Relaxed structures: P63cm YInO3(10-10) on F-43m BeTe(100)

2 cells of YInO3(10-10) on 10 of BeTe(100), with [1-210] along [02-1]; the film is strained by +2.9% and +0.6% in the plane and −1.5% along its normal. The learned potential PET-MAD placed the film on the substrate, for up to three pairs of terminations. DFT then relaxed up to 6 Å on each side of the interface, with the rest of the substrate held and the rest of the film rigid, and the same atoms of each slab alone.

The interface (70 Be, 48 In, 144 O, 70 Te and 48 Y atoms), relaxed in r2SCAN+rVV10:
380
Lattice="-3.9915 11.9745 0 -11.9745 -3.9915 0 0 0 53.76" pbc="T T F"
Te -5.982 -0.202 7.16
Te -9.977 0.2 7.162
Te -1.994 0.2 7.162
Te -9.974 3.789 7.16
Te -1.991 3.789 7.16
Te -13.968 4.192 7.162
Te -5.985 4.192 7.162
Te -13.965 7.781 7.16
Te -5.982 7.781 7.16
Te -9.977 8.183 7.162
Be -9.898 -1.996 7.405
Be -13.89 1.995 7.405
Be -5.907 1.995 7.405
Be -9.898 5.987 7.405
Be -5.907 9.978 7.405
Be -11.971 -3.981 8.625
Be -11.971 -0.008 8.627
Be -7.98 0.01 8.625
Be -3.988 -0.008 8.627
Be -11.971 4.002 8.625
Be -7.979 3.984 8.627
Be -3.988 4.002 8.625
Be -11.971 7.975 8.627
Be -7.98 7.993 8.625
Be -3.988 7.975 8.627
Te -11.96 -1.996 10.083
Te -7.998 -1.993 10.074
Te -11.989 1.998 10.074
Te -7.968 1.995 10.083
Te -4.006 1.998 10.074
Te -11.96 5.987 10.083
Te -7.998 5.99 10.074
Te -3.977 5.987 10.083
Te -7.968 9.978 10.083
Te -4.006 9.981 10.074
Be -9.979 -1.996 11.48
Be -5.987 -1.996 11.48
Be -9.979 1.996 11.48
Be -5.987 1.996 11.48
Be -1.996 1.996 11.48
Be -13.97 5.987 11.48
Be -9.979 5.987 11.48
Be -5.987 5.987 11.48
Be -1.996 5.987 11.48
Be -5.987 9.979 11.48
Te -9.979 0 12.892
Te -5.987 0 12.892
Te -1.996 0 12.892
Te -13.97 3.991 12.892
Te -9.979 3.991 12.892
Te -5.987 3.991 12.892
Te -1.996 3.991 12.892
Te -13.97 7.983 12.892
Te -9.979 7.983 12.892
Te -5.987 7.983 12.892
Be -11.975 0 14.303
Be -7.983 0 14.303
Be -3.991 0 14.303
Be 0 0 14.303
Be -11.975 3.991 14.303
Be -7.983 3.991 14.303
Be -3.991 3.991 14.303
Be -11.975 7.983 14.303
Be -7.983 7.983 14.303
Be -3.991 7.983 14.303
Te -11.975 -1.996 15.714
Te -7.983 -1.996 15.714
Te -11.975 1.996 15.714
Te -7.983 1.996 15.714
Te -3.991 1.996 15.714
Te -11.975 5.987 15.714
Te -7.983 5.987 15.714
Te -3.991 5.987 15.714
Te -7.983 9.979 15.714
Te -3.991 9.979 15.714
Be -9.979 -1.996 17.125
Be -5.987 -1.996 17.125
Be -9.979 1.996 17.125
Be -5.987 1.996 17.125
Be -1.996 1.996 17.125
Be -13.97 5.987 17.125
Be -9.979 5.987 17.125
Be -5.987 5.987 17.125
Be -1.996 5.987 17.125
Be -5.987 9.979 17.125
Te -9.979 0 18.537
Te -5.987 0 18.537
Te -1.996 0 18.537
Te -13.97 3.991 18.537
Te -9.979 3.991 18.537
Te -5.987 3.991 18.537
Te -1.996 3.991 18.537
Te -13.97 7.983 18.537
Te -9.979 7.983 18.537
Te -5.987 7.983 18.537
Be -11.986 -0.006 19.945
Be -7.954 -0.007 19.929
Be -0.009 0.008 19.934
Be -11.98 3.979 19.943
Be -7.989 4.019 19.908
Be -11.97 7.922 19.927
Be -4.003 0.018 19.967
Be -3.979 3.999 19.951
Be -7.992 7.978 19.97
Be -3.99 7.97 19.961
Te -7.938 -2.058 21.277
Te -11.981 -2.003 21.341
Te -11.955 1.994 21.346
Te -7.879 2.044 21.275
Te -4.095 10 21.338
Te -3.878 2.033 21.39
Te -12.032 5.944 21.396
Te -8.047 5.951 21.382
Te -3.947 5.964 21.388
Te -8.077 9.987 21.369
Be -9.914 -1.963 22.612
Be -9.88 1.906 22.612
Be -5.88 2.024 22.706
Be -14.114 5.879 22.723
Be -6.002 6.045 22.734
Be -10.072 9.904 22.839
Be -6.102 10.049 22.77
Be -13.876 1.942 22.852
Be -1.901 1.995 22.922
Be -10.065 5.971 22.869
Te -9.526 -0.023 23.919
Te -6.486 8.03 24.016
Te -14.184 8.056 24.021
Te -6.033 0.053 24.055
Te -9.847 3.808 24.11
Te -14.192 3.978 24.181
Te -5.622 4.102 24.324
Te -1.96 -0.028 24.371
Te -1.588 3.989 24.398
Te -10.329 7.767 24.491
Be -4.592 7.588 25.178
Be -4.086 0.492 25.299
Be -7.728 4.117 25.323
Be -11.178 -0.451 25.375
Be -12.506 6.896 25.45
O -4.61 7.237 26.615
O -10.895 -1.144 26.668
O -13.222 6.446 26.701
In -10.184 -3.304 26.754
O -4.413 0.525 26.757
O -7.975 4.382 26.767
In -3.841 5.059 26.769
In -9.992 3.25 26.907
In -8.115 10.34 27.032
O -6.173 -1.544 27.121
Y -6.982 0.582 27.075
O -9.004 1.445 27.131
Y -8.952 6.646 27.145
Y -14.71 4.543 27.157
O -2.241 6.339 27.165
O -12.112 -3.554 27.258
Y -1.129 2.516 27.263
O -10.591 5.152 27.341
O -7.544 8.427 27.291
O -3.218 3.213 27.404
O -6.271 2.137 28.513
O -13.042 8.7 28.537
O -4.301 9.394 28.529
O -12.423 0.112 28.635
In -6.931 4.177 28.619
O -5.109 5.249 28.562
O -10.31 7.582 28.601
Y -5.921 7.647 28.648
O -3.128 -0.888 28.745
Y -10.129 0.197 28.701
O -10.957 2.527 28.718
Y -12.002 6.092 28.731
In -11.107 9.572 28.716
Y -3.997 1.659 28.772
In -13.014 2.194 28.777
In -5.054 11.416 28.751
O -7.88 -0.397 28.9
O -7.72 6.164 28.916
O -13.525 4.347 28.959
O -1.769 1.503 29.098
O -10.813 -1.405 30.394
O -7.871 3.5 30.433
In -4.075 5.198 30.441
In -14.055 8.599 30.444
O -4.929 0.485 30.522
In -10.016 3.279 30.478
O -10.591 5.314 30.451
O -1.968 5.48 30.541
Y -9.07 7.133 30.541
O -4.543 7.287 30.481
O -7.177 8.536 30.506
O -9.912 9.49 30.5
In -8.044 10.486 30.524
O -3.89 11.445 30.518
Y -7.156 1.122 30.553
O -9.487 1.21 30.635
O -3.599 3.141 30.551
Y -1.186 3.124 30.574
O -13.218 6.643 30.605
Y -3.095 9.126 30.569
O -7.649 -0.405 32.145
O -1.661 1.591 32.145
O -13.784 4.202 32.144
O -7.797 6.197 32.144
O -9.12 -2.795 32.289
O -3.132 -0.799 32.289
Y -9.97 -0.315 32.287
Y -3.983 1.681 32.287
In -13.016 2.197 32.289
O -11.153 3.18 32.285
In -7.029 4.193 32.289
O -5.166 5.175 32.285
Y -11.973 5.669 32.288
Y -5.986 7.664 32.288
In -11.022 9.516 32.286
In -5.034 11.512 32.286
O -12.249 0.22 32.437
O -6.262 2.216 32.437
O -10.431 7.478 32.436
O -4.444 9.473 32.436
O -9.255 1.217 33.922
O -3.268 3.213 33.922
O -13.423 6.48 33.925
O -7.436 8.476 33.925
O -6.125 -1.797 34.072
O -0.138 0.199 34.072
Y -6.977 0.682 34.071
Y -0.989 2.678 34.071
In -10.022 3.194 34.068
O -8.16 4.179 34.073
In -4.035 5.19 34.068
O -2.173 6.175 34.073
Y -8.979 6.666 34.073
In -14.015 8.518 34.076
Y -2.992 8.662 34.073
In -8.028 10.514 34.076
O -10.643 -1.402 34.215
O -4.656 0.594 34.215
O -10.79 5.199 34.215
O -4.802 7.194 34.215
O -7.886 -0.487 35.856
O -12.496 0.137 35.856
Y -10.108 0.117 35.856
O -1.899 1.509 35.856
O -6.509 2.133 35.856
Y -4.121 2.113 35.856
In -13.011 2.198 35.855
O -10.905 2.478 35.855
In -7.023 4.194 35.855
O -13.543 4.281 35.856
O -4.918 4.474 35.855
Y -12.104 6.106 35.856
O -7.556 6.277 35.856
O -10.18 7.56 35.856
Y -6.117 8.101 35.856
O -12.863 8.48 35.858
In -11.016 9.513 35.857
O -4.192 9.556 35.856
O -6.876 10.476 35.858
In -5.029 11.509 35.857
O -10.642 -1.403 37.498
O -4.655 0.593 37.498
O -10.79 5.199 37.497
O -4.803 7.195 37.497
O -6.126 -1.797 37.642
O -0.139 0.199 37.642
Y -6.976 0.683 37.64
Y -0.989 2.679 37.64
In -10.023 3.195 37.642
O -8.16 4.177 37.638
In -4.035 5.191 37.642
O -2.172 6.173 37.638
Y -8.979 6.666 37.641
In -14.015 8.518 37.639
Y -2.992 8.662 37.641
In -8.028 10.514 37.639
O -9.255 1.218 37.79
O -3.268 3.214 37.79
O -13.425 6.48 37.789
O -7.438 8.475 37.789
O -12.249 0.219 39.275
O -6.262 2.215 39.275
O -10.43 7.478 39.278
O -4.442 9.474 39.278
O -9.119 -2.795 39.425
O -3.132 -0.799 39.425
Y -9.97 -0.315 39.424
Y -3.983 1.68 39.424
In -13.016 2.197 39.421
O -11.154 3.181 39.426
In -7.029 4.192 39.421
O -5.167 5.177 39.426
Y -11.973 5.668 39.426
Y -5.986 7.664 39.426
In -11.022 9.516 39.429
In -5.034 11.512 39.429
O -7.65 -0.404 39.568
O -1.662 1.592 39.568
O -13.783 4.201 39.568
O -7.796 6.197 39.568
O -10.88 -1.485 41.209
O -4.893 0.511 41.209
O -9.503 1.135 41.209
Y -7.115 1.115 41.209
O -3.515 3.13 41.209
Y -1.128 3.111 41.209
In -10.017 3.196 41.208
O -7.912 3.476 41.208
In -4.03 5.192 41.208
O -10.55 5.279 41.209
O -1.925 5.472 41.208
O -13.173 6.562 41.209
Y -9.111 7.104 41.209
O -4.562 7.275 41.209
In -14.01 8.515 41.21
O -7.186 8.558 41.209
Y -3.124 9.099 41.209
O -9.87 9.478 41.211
In -8.023 10.511 41.21
O -3.882 11.474 41.211
O -7.641 -0.403 42.84
O -1.654 1.593 42.84
O -13.763 4.21 42.838
O -7.775 6.206 42.838
Y -9.951 -0.334 42.946
Y -3.964 1.662 42.946
Y -11.955 5.65 42.95
Y -5.968 7.646 42.95
O -9.153 -2.794 43.028
O -3.166 -0.798 43.028
In -12.994 2.211 42.983
O -11.111 3.202 43.029
In -7.007 4.207 42.983
O -5.124 5.198 43.029
In -11.041 9.515 42.982
In -5.054 11.511 42.982
O -12.262 0.223 43.133
O -6.275 2.218 43.133
O -10.44 7.482 43.133
O -4.453 9.478 43.133
O -9.236 1.214 44.569
O -3.249 3.21 44.569
O -13.458 6.461 44.572
O -7.471 8.457 44.572
O -6.189 -1.729 44.77
O -0.202 0.267 44.77
Y -6.966 0.693 44.841
Y -0.979 2.689 44.841
In -9.955 3.251 44.824
O -8.14 4.275 44.769
In -3.968 5.247 44.824
O -2.153 6.271 44.769
Y -8.972 6.677 44.846
In -14.1 8.524 44.823
Y -2.985 8.673 44.846
In -8.113 10.519 44.823
O -10.653 -1.351 44.922
O -4.665 0.644 44.922
O -10.782 5.257 44.926
O -4.795 7.253 44.926
Y -10.117 0.252 46.327
Y -4.13 2.248 46.327
Y -12.173 6.219 46.329
Y -6.185 8.215 46.329
O -12.427 0.312 46.416
In -12.753 2.34 46.424
O -6.439 2.307 46.416
In -6.766 4.335 46.424
O -10.361 7.651 46.422
In -11.314 9.472 46.428
O -4.373 9.646 46.422
In -5.327 11.468 46.428
O -8.049 -0.592 46.567
O -2.062 1.404 46.567
O -10.664 2.472 46.599
O -13.32 4.302 46.566
O -4.677 4.468 46.599
O -7.333 6.297 46.566
O -13.066 8.324 46.599
O -7.079 10.32 46.599

The strained slab of P63cm YInO3(10-10) alone (48 In, 144 O and 48 Y atoms), relaxed in r2SCAN+rVV10:
240
Lattice="-3.9915 11.9745 0 -11.9745 -3.9915 0 0 0 33.6" pbc="T T F"
O -6.386 -1.718 6.982
O -0.391 0.306 6.962
O -4.703 0.438 6.955
O -9.011 1.381 7.03
O -13.981 2.401 6.984
O -8.017 4.414 6.963
O -13.742 6.458 7.031
O -4.647 7.109 6.952
O -10.623 -1.508 7.149
In -9.77 3.287 7.119
O -10.718 5.112 7.146
In -3.754 5.243 7.124
In -14.277 8.437 7.121
In -8.289 10.384 7.126
Y -6.945 0.529 7.205
O -3.086 3.313 7.165
O -7.666 8.44 7.165
Y -2.907 8.526 7.205
Y -0.939 2.542 7.253
Y -8.92 6.533 7.252
O -12.374 0.149 8.642
O -6.287 2.119 8.623
O -10.311 7.489 8.639
O -4.389 9.404 8.62
Y -10.089 0.098 8.723
Y -3.997 1.688 8.716
In -6.949 4.16 8.718
Y -12.108 6.076 8.722
Y -5.961 7.685 8.714
In -5.083 11.436 8.715
O -3.133 -0.918 8.787
In -12.948 2.241 8.757
O -10.883 2.539 8.785
O -5.089 5.083 8.786
O -12.937 8.507 8.786
In -11.107 9.508 8.754
O -7.812 -0.42 8.987
O -1.713 1.56 9.015
O -13.617 4.295 8.986
O -7.711 6.212 9.014
O -10.813 -1.437 10.476
O -4.876 0.514 10.542
O -7.879 3.492 10.528
O -10.612 5.284 10.474
O -1.906 5.495 10.543
O -4.557 7.274 10.541
O -9.917 9.481 10.537
O -3.936 11.462 10.522
Y -7.134 1.116 10.624
O -3.52 3.126 10.594
Y -1.156 3.115 10.607
In -10.007 3.249 10.572
In -4.018 5.191 10.579
Y -9.092 7.123 10.605
In -14.06 8.549 10.575
O -7.206 8.549 10.596
Y -3.111 9.11 10.621
In -8.042 10.501 10.582
O -9.46 1.176 10.696
O -13.258 6.561 10.697
O -7.641 -0.416 12.207
O -1.654 1.58 12.207
O -13.777 4.191 12.206
O -7.79 6.187 12.206
Y -9.963 -0.326 12.35
Y -3.975 1.67 12.35
O -11.146 3.169 12.348
O -5.159 5.165 12.348
In -11.014 9.505 12.348
In -5.027 11.501 12.348
O -9.112 -2.806 12.351
O -3.125 -0.81 12.351
In -13.009 2.187 12.352
In -7.022 4.182 12.352
Y -11.966 5.658 12.35
Y -5.978 7.654 12.35
O -12.242 0.209 12.499
O -6.255 2.205 12.499
O -10.424 7.467 12.498
O -4.437 9.463 12.498
O -9.248 1.207 13.984
O -3.261 3.202 13.984
O -13.416 6.469 13.987
O -7.429 8.465 13.987
O -6.118 -1.808 14.134
O -0.131 0.188 14.134
Y -6.969 0.672 14.134
Y -0.982 2.668 14.134
In -10.015 3.184 14.131
O -8.153 4.168 14.136
In -4.028 5.18 14.131
O -2.166 6.164 14.136
Y -8.972 6.655 14.135
In -14.008 8.508 14.138
Y -2.985 8.651 14.135
In -8.021 10.504 14.138
O -10.636 -1.413 14.277
O -4.649 0.583 14.277
O -10.782 5.188 14.277
O -4.795 7.184 14.277
O -7.879 -0.497 15.918
O -12.489 0.126 15.918
Y -10.101 0.107 15.918
O -1.892 1.498 15.918
O -6.502 2.122 15.918
Y -4.114 2.102 15.918
In -13.003 2.187 15.917
O -10.898 2.467 15.918
In -7.016 4.183 15.917
O -13.536 4.271 15.918
O -4.911 4.463 15.918
Y -12.097 6.095 15.919
O -7.549 6.266 15.918
O -10.172 7.55 15.919
Y -6.11 8.091 15.919
O -12.856 8.47 15.92
In -11.009 9.503 15.919
O -4.185 9.545 15.919
O -6.869 10.466 15.92
In -5.022 11.498 15.919
O -10.635 -1.413 17.56
O -4.648 0.582 17.56
O -10.783 5.189 17.559
O -4.796 7.184 17.559
O -6.119 -1.808 17.704
O -0.132 0.188 17.704
Y -6.969 0.672 17.703
Y -0.982 2.668 17.703
In -10.015 3.184 17.705
O -8.152 4.167 17.701
In -4.028 5.18 17.705
O -2.165 6.162 17.701
Y -8.972 6.656 17.703
In -14.008 8.507 17.701
Y -2.985 8.651 17.703
In -8.021 10.503 17.701
O -9.248 1.207 17.852
O -3.261 3.203 17.852
O -13.418 6.469 17.851
O -7.43 8.465 17.851
O -12.242 0.209 19.337
O -6.254 2.204 19.337
O -10.422 7.467 19.34
O -4.435 9.463 19.34
O -9.112 -2.806 19.487
O -3.125 -0.81 19.487
Y -9.963 -0.326 19.487
Y -3.976 1.67 19.487
In -13.009 2.186 19.484
O -11.146 3.17 19.488
In -7.021 4.182 19.484
O -5.159 5.166 19.488
Y -11.965 5.658 19.488
Y -5.978 7.653 19.488
In -11.014 9.506 19.491
In -5.027 11.501 19.491
O -7.642 -0.415 19.63
O -1.655 1.581 19.63
O -13.776 4.19 19.63
O -7.789 6.186 19.63
O -10.873 -1.495 21.271
O -4.885 0.5 21.271
O -9.495 1.124 21.271
Y -7.108 1.104 21.271
O -3.508 3.12 21.271
Y -1.12 3.1 21.271
In -10.01 3.185 21.27
O -7.904 3.465 21.27
In -4.022 5.181 21.27
O -10.543 5.269 21.271
O -1.917 5.461 21.27
O -13.166 6.552 21.272
Y -9.103 7.093 21.272
O -4.555 7.264 21.271
In -14.002 8.505 21.272
O -7.179 8.547 21.272
Y -3.116 9.089 21.272
O -9.863 9.468 21.273
In -8.015 10.501 21.272
O -3.875 11.463 21.273
O -7.634 -0.413 22.902
O -1.646 1.582 22.902
O -13.755 4.199 22.9
O -7.768 6.195 22.9
Y -9.944 -0.345 23.009
Y -3.956 1.651 23.009
In -12.987 2.2 23.045
In -6.999 4.196 23.045
Y -11.948 5.639 23.012
Y -5.961 7.635 23.012
In -11.034 9.504 23.044
In -5.046 11.5 23.044
O -9.146 -2.805 23.09
O -3.158 -0.809 23.09
O -11.104 3.191 23.091
O -5.117 5.187 23.091
O -12.255 0.212 23.196
O -6.268 2.208 23.196
O -10.433 7.471 23.195
O -4.445 9.467 23.195
O -9.229 1.204 24.631
O -3.242 3.199 24.631
O -13.451 6.45 24.634
O -7.464 8.446 24.634
O -6.181 -1.74 24.833
O -0.194 0.256 24.833
O -8.133 4.264 24.831
O -2.146 6.26 24.831
Y -6.959 0.682 24.904
Y -0.972 2.678 24.904
In -9.948 3.24 24.887
In -3.961 5.236 24.887
Y -8.965 6.666 24.908
In -14.093 8.513 24.886
Y -2.978 8.662 24.908
In -8.106 10.509 24.886
O -10.645 -1.362 24.985
O -4.658 0.634 24.985
O -10.775 5.246 24.988
O -4.787 7.242 24.988
Y -10.11 0.241 26.389
Y -4.122 2.237 26.389
Y -12.165 6.208 26.391
Y -6.178 8.204 26.391
O -12.419 0.301 26.479
In -12.746 2.329 26.486
O -6.432 2.297 26.479
In -6.759 4.325 26.486
O -10.354 7.64 26.484
In -11.307 9.461 26.49
O -4.366 9.636 26.484
In -5.32 11.457 26.49
O -8.042 -0.603 26.629
O -2.055 1.393 26.629
O -13.313 4.291 26.628
O -7.326 6.287 26.628
O -10.657 2.462 26.661
O -4.669 4.457 26.661
O -13.059 8.314 26.661
O -7.072 10.309 26.661
